Relaxed structures from a DFT study of these cases:
- In in place of one Al atom in the top plane of the Al-terminated RuAl(100) surface
- In in place of one Al atom 2.8 Å below the Al-terminated RuAl(100) surface
- In in place of one Al atom 5.8 Å below the Al-terminated RuAl(100) surface

They can include metastable forms, forms that only their symmetry keeps from distorting, and reference structures, such as a clean host or a free molecule. Many lattices were held, and may come from another functional. Learned potentials proposed many of the starting structures, and made any amorphous part.

A slab (39 Al, 1 In and 32 Ru atoms), relaxed in rev-vdW-DF2 with the first 24 atoms held:
72
Lattice="8.4615 0 0 0 8.4615 0 0 0 25.5" pbc="T T F"
Al 0 0 5.5
Al 4.231 0 5.5
Al 2.115 2.115 5.5
Al 6.346 2.115 5.5
Al 0 4.231 5.5
Al 4.231 4.231 5.5
Al 2.115 6.346 5.5
Al 6.346 6.346 5.5
Ru 2.115 0 6.996
Ru 6.346 0 6.996
Ru 0 2.115 6.996
Ru 4.231 2.115 6.996
Ru 2.115 4.231 6.996
Ru 6.346 4.231 6.996
Ru 0 6.346 6.996
Ru 4.231 6.346 6.996
Al 0 0 8.492
Al 4.231 0 8.492
Al 2.115 2.115 8.492
Al 6.346 2.115 8.492
Al 0 4.231 8.492
Al 4.231 4.231 8.492
Al 2.115 6.346 8.492
Al 6.346 6.346 8.492
Ru 2.115 0.001 9.988
Ru 6.345 0.001 9.987
Ru -0.001 2.116 9.986
Ru 4.23 2.116 9.988
Ru 2.115 4.231 9.986
Ru 6.345 4.231 9.986
Ru -0.001 6.347 9.986
Ru 4.23 6.347 9.987
Al 4.229 0.001 11.477
Al 8.459 0.001 11.476
Al 2.114 2.116 11.475
Al 6.344 2.116 11.475
Al 4.229 4.232 11.476
Al 8.46 4.232 11.474
Al 2.114 6.348 11.475
Al 6.344 6.348 11.476
Ru 2.112 0.002 12.968
Ru 6.343 0.002 12.968
Ru 4.228 2.118 12.968
Ru 8.459 2.117 12.966
Ru 2.113 4.233 12.966
Ru 6.342 4.233 12.966
Ru 4.228 6.348 12.968
Ru 8.459 6.349 12.966
Al 2.113 2.117 14.449
Al 6.342 2.117 14.449
Al 8.458 4.233 14.444
Al 2.113 6.349 14.449
Al 6.341 6.35 14.45
Al 4.227 0.003 14.465
Al 8.457 0.003 14.455
Al 4.227 4.234 14.455
Ru 2.119 0.002 15.998
Ru 6.334 0.003 15.999
Ru 4.226 2.111 15.997
Ru 8.457 2.119 16.007
Ru 2.11 4.234 16.007
Ru 6.342 4.234 16.008
Ru 8.457 6.349 16.008
Ru 4.226 6.357 15.999
Al 8.457 0.003 17.25
Al 4.226 4.234 17.249
Al 2.101 2.129 17.263
Al 6.352 2.129 17.264
Al 8.457 4.234 17.253
Al 2.101 6.338 17.264
Al 6.352 6.339 17.264
In 4.226 0.004 17.75

A slab (39 Al, 1 In and 32 Ru atoms), relaxed in rev-vdW-DF2 with the first 24 atoms held:
72
Lattice="8.4615 0 0 0 8.4615 0 0 0 25.5" pbc="T T F"
Al 0 0 5.5
Al 4.231 0 5.5
Al 2.115 2.115 5.5
Al 6.346 2.115 5.5
Al 0 4.231 5.5
Al 4.231 4.231 5.5
Al 2.115 6.346 5.5
Al 6.346 6.346 5.5
Ru 2.115 0 6.996
Ru 6.346 0 6.996
Ru 0 2.115 6.996
Ru 4.231 2.115 6.996
Ru 2.115 4.231 6.996
Ru 6.346 4.231 6.996
Ru 0 6.346 6.996
Ru 4.231 6.346 6.996
Al 0 0 8.492
Al 4.231 0 8.492
Al 2.115 2.115 8.492
Al 6.346 2.115 8.492
Al 0 4.231 8.492
Al 4.231 4.231 8.492
Al 2.115 6.346 8.492
Al 6.346 6.346 8.492
Ru 2.114 0 9.986
Ru 6.348 0 9.986
Ru 0 2.12 9.986
Ru 4.231 2.116 9.986
Ru 2.111 4.23 9.986
Ru 6.351 4.231 9.985
Ru 0 6.341 9.985
Ru 4.231 6.345 9.986
Al 0.001 -0.001 11.463
Al 4.232 -0.001 11.47
Al 2.11 2.121 11.477
Al 6.353 2.121 11.476
Al 0 4.231 11.49
Al 4.231 4.23 11.463
Al 2.11 6.339 11.477
Al 6.352 6.34 11.477
Ru 0.001 2.113 12.981
Ru 4.232 2.161 12.954
Ru 2.118 4.23 12.981
Ru 6.346 4.23 12.981
Ru 0.001 6.347 12.981
Ru 4.232 6.299 12.955
Ru 2.07 8.46 12.954
Ru 6.393 8.46 12.955
Al 2.106 2.125 14.484
Al 6.36 2.125 14.485
Al 0.002 4.229 14.472
Al 4.233 4.229 14.498
Al 2.106 6.333 14.485
Al 6.359 6.333 14.485
Al 0.002 8.459 14.498
In 4.232 8.46 14.497
Ru 0.003 2.115 16.04
Ru 2.117 4.228 16.04
Ru 6.352 4.228 16.04
Ru 0.003 6.341 16.04
Ru 4.233 2.14 16.124
Ru 4.234 6.317 16.124
Ru 2.091 8.459 16.124
Ru 6.376 8.459 16.124
Al 2.097 2.134 17.33
Al 6.371 2.135 17.33
Al 0.004 4.228 17.301
Al 4.234 4.229 17.347
Al 2.097 6.322 17.33
Al 6.371 6.322 17.33
Al 0.003 8.459 17.347
Al 4.234 8.459 17.38

A slab (39 Al, 1 In and 32 Ru atoms), relaxed in rev-vdW-DF2 with the first 24 atoms held:
72
Lattice="8.4615 0 0 0 8.4615 0 0 0 25.5" pbc="T T F"
Al 0 0 5.5
Al 4.231 0 5.5
Al 2.115 2.115 5.5
Al 6.346 2.115 5.5
Al 0 4.231 5.5
Al 4.231 4.231 5.5
Al 2.115 6.346 5.5
Al 6.346 6.346 5.5
Ru 2.115 0 6.996
Ru 6.346 0 6.996
Ru 0 2.115 6.996
Ru 4.231 2.115 6.996
Ru 2.115 4.231 6.996
Ru 6.346 4.231 6.996
Ru 0 6.346 6.996
Ru 4.231 6.346 6.996
Al 0 0 8.492
Al 4.231 0 8.492
Al 2.115 2.115 8.492
Al 6.346 2.115 8.492
Al 0 4.231 8.492
Al 4.231 4.231 8.492
Al 2.115 6.346 8.492
Al 6.346 6.346 8.492
Ru 2.166 0 9.973
Ru 6.295 0 9.973
Ru 4.231 2.122 10.002
Ru 0 2.166 9.973
Ru 2.122 4.231 10.002
Ru 6.34 4.231 10.002
Ru 0 6.295 9.973
Ru 4.231 6.34 10.002
In 0 0 11.51
Al 4.231 0 11.511
Al 2.129 2.13 11.509
Al 6.332 2.13 11.509
Al 0 4.231 11.511
Al 4.231 4.231 11.51
Al 2.129 6.332 11.509
Al 6.332 6.332 11.509
Ru 2.166 0 13.05
Ru 6.295 0 13.05
Ru 4.231 2.12 13.017
Ru 0 2.167 13.05
Ru 2.12 4.231 13.016
Ru 6.342 4.231 13.017
Ru 4.231 6.342 13.017
Ru 0 6.296 13.05
Al 0 0.001 14.521
Al 4.231 0.001 14.53
Al 2.12 2.121 14.513
Al 6.341 2.121 14.513
Al 0 4.232 14.53
Al 4.231 4.231 14.504
Al 2.12 6.342 14.514
Al 6.341 6.342 14.514
Ru 2.117 0.001 16.08
Ru 6.345 0.001 16.081
Ru 0 2.118 16.079
Ru 4.231 2.118 16.073
Ru 2.117 4.232 16.073
Ru 6.344 4.232 16.073
Ru 0 6.346 16.081
Ru 4.231 6.345 16.073
Al 0 0.002 17.338
Al 4.231 0.001 17.338
Al 2.116 2.117 17.335
Al 6.345 2.118 17.335
Al 0 4.232 17.338
Al 4.231 4.232 17.333
Al 2.117 6.346 17.336
Al 6.345 6.346 17.336
